Relaxed crystal structures

LuZn2 (Imma), relaxed in r2SCAN:
{"group": "Imma", "cell": {"a": 4.367, "b": 6.81, "c": 7.466}, "sites": [["Lu", "4e", 0, 0.25, 0.0264], ["Zn", "8h", 0, 0.0387, 0.6662]]}

Lu2Zn17 (R-3m), relaxed in r2SCAN:
{"group": "R-3m", "cell": {"a": 8.782, "c": 12.931}, "sites": [["Lu", "6c", 0, 0, 0.3346], ["Zn", "6c", 0, 0, 0.1], ["Zn", "9d", 0.5, 0, 0.5], ["Zn", "18f", 0.2987, 0, 0], ["Zn", "18h", 0.4954, 0.5046, 0.1526]]}

LuZn5 (P6/mmm), relaxed in r2SCAN:
{"group": "P6/mmm", "cell": {"a": 5.197, "c": 4.124}, "sites": [["Lu", "1a", 0, 0, 0], ["Zn", "2c", "1/3", "2/3", 0], ["Zn", "3g", 0.5, 0, 0.5]]}

LuZn3 (P63/mmc), relaxed in r2SCAN:
{"group": "P6_3/mmc", "cell": {"a": 6.071, "c": 4.331}, "sites": [["Lu", "2d", "1/3", "2/3", 0.75], ["Zn", "6h", 0.1508, 0.3016, 0.25]]}

LuZn3 (Cmcm), relaxed in r2SCAN:
{"group": "Cmcm", "cell": {"a": 6.44, "b": 10.01, "c": 4.295}, "sites": [["Lu", "4c", 0, 0.3579, 0.25], ["Zn", "4c", 0, 0.8363, 0.25], ["Zn", "8g", 0.2042, 0.0871, 0.25]]}

LuZn3 (Cmcm), relaxed in r2SCAN:
{"group": "Cmcm", "cell": {"a": 5.6, "b": 12.113, "c": 4.118}, "sites": [["Lu", "4c", 0, 0.2939, 0.25], ["Zn", "4c", 0, 0.8848, 0.25], ["Zn", "8g", 0.2656, 0.0653, 0.25]]}

LuZn2 (Fd-3m), relaxed in r2SCAN:
{"group": "Fd-3m", "origin": 2, "cell": {"a": 7.53}, "sites": [["Lu", "8a", 0.125, 0.125, 0.125], ["Zn", "16d", 0.5, 0.5, 0.5]]}

Lu3Zn4 (I4/mmm), relaxed in r2SCAN:
{"group": "I4/mmm", "cell": {"a": 3.373, "c": 24.279}, "sites": [["Lu", "2a", 0, 0, 0], ["Lu", "4e", 0, 0, 0.1458], ["Zn", "4e", 0, 0, 0.4293], ["Zn", "4e", 0, 0, 0.2769]]}

Lu3Zn11 (Immm), relaxed in r2SCAN:
{"group": "Immm", "cell": {"a": 4.239, "b": 8.885, "c": 12.441}, "sites": [["Lu", "2a", 0, 0, 0], ["Lu", "4i", 0, 0, 0.2933], ["Zn", "2d", 0.5, 0, 0.5], ["Zn", "4h", 0, 0.1839, 0.5], ["Zn", "8l", 0, 0.2808, 0.1375], ["Zn", "8l", 0, 0.3618, 0.3418]]}

Lu4Zn15 (C2/m), relaxed in r2SCAN:
{"group": "I2/m", "cell": {"a": 10.274, "b": 4.177, "c": 16.286, "beta": 113}, "sites": [["Lu", "4i", 0.0153, 0.5, 0.1499], ["Lu", "4i", -0.0155, 0.5, 0.3771], ["Zn", "2a", 0, 0, 0], ["Zn", "4i", 0.1963, 0.5, 0.0446], ["Zn", "4i", 0.2239, 0, 0.1471], ["Zn", "4i", 0.2758, 0.5, 0.5503], ["Zn", "4i", 0.2554, 0, 0.6916], ["Zn", "4i", 0.154, 0, 0.2882], ["Zn", "4i", 0.8971, 0, 0.224], ["Zn", "4i", 0.1277, 0, 0.5275]]}

Lu4Zn15 (Pmmm), relaxed in r2SCAN:
{"group": "Pmmm", "cell": {"a": 4.122, "b": 8.162, "c": 9.625}, "sites": [["Lu", "2o", 0.5, 0.2801, 0], ["Lu", "1c", 0, 0, 0.5], ["Lu", "1g", 0, 0.5, 0.5], ["Zn", "1a", 0, 0, 0], ["Zn", "2r", 0, 0.5, 0.1269], ["Zn", "2s", 0.5, 0, 0.2048], ["Zn", "4u", 0, 0.2094, 0.2267], ["Zn", "2t", 0.5, 0.5, 0.2579], ["Zn", "4v", 0.5, 0.2348, 0.3756]]}
